Relaxed structures: WSTe on Mo0.75W0.25Te2

In the stack, the two sheets are strained by up to about 3% to share a cell.

The stack (Mo9S13Te37W16), relaxed in r2SCAN+rVV10:
75
Lattice="12.176 0 0 -6.088 10.5447 0 0 0 24.9044" pbc="T T F"
Te 2.028 0.002 6.991
Te -1.013 1.757 6.991
Te 5.073 1.757 6.989
Te 2.028 3.513 6.991
Te 8.116 3.517 6.991
Te -1.015 5.272 6.989
Te 5.075 5.272 6.991
Te 2.028 7.031 6.991
Te 8.117 7.028 6.991
Te -1.013 8.787 6.991
Te 5.073 8.787 6.989
Te 2.028 10.543 6.991
Mo 6.086 0.004 8.797
Mo 3.047 1.759 8.797
W 9.131 1.757 8.796
Mo -0.003 3.518 8.797
Mo 6.087 3.512 8.797
Mo -3.04 5.272 8.797
W 3.044 5.272 8.798
Mo -0.001 7.027 8.798
Mo 6.087 7.031 8.796
W -3.043 8.788 8.796
Mo 3.047 8.786 8.797
Mo 6.085 10.542 8.796
Te 2.027 0.004 10.597
Te 5.073 1.76 10.607
Te 11.159 1.756 10.602
Te 2.026 3.514 10.605
Te 8.116 3.516 10.606
Te -1.015 5.273 10.608
Te 5.077 5.27 10.605
Te -4.056 7.028 10.6
Te 2.029 7.029 10.606
Te -1.01 8.791 10.604
Te 5.074 8.783 10.601
Te 2.027 10.542 10.605
Te 5.462 0.437 14.541
Te 8.741 1.254 14.541
Te -0.154 2.064 14.545
Te 3.122 2.872 14.542
Te 6.397 3.685 14.54
Te -2.5 4.496 14.54
Te 0.779 5.307 14.539
Te 4.054 6.121 14.541
Te 7.33 6.929 14.546
Te -1.565 7.737 14.543
Te 1.714 8.553 14.541
Te 4.993 9.366 14.548
Te -3.904 10.171 14.549
W 0.311 0.17 16.431
W 3.589 0.981 16.429
W 6.867 1.792 16.427
W 10.145 2.604 16.428
W 1.248 3.415 16.429
W 4.525 4.227 16.427
W 7.802 5.036 16.428
W -1.094 5.847 16.428
W 2.183 6.66 16.428
W 5.46 7.47 16.429
W -3.437 8.28 16.43
W -0.158 9.092 16.428
W 3.119 9.905 16.428
S 5.462 0.441 17.895
S 8.74 1.251 17.895
S -0.159 2.063 17.895
S 3.12 2.874 17.895
S 6.397 3.684 17.895
S -2.499 4.496 17.895
S 0.779 5.309 17.894
S 4.055 6.119 17.895
S 7.334 6.929 17.895
S -1.563 7.74 17.895
S 1.715 8.551 17.896
S 4.992 9.362 17.896
S -3.904 10.174 17.896
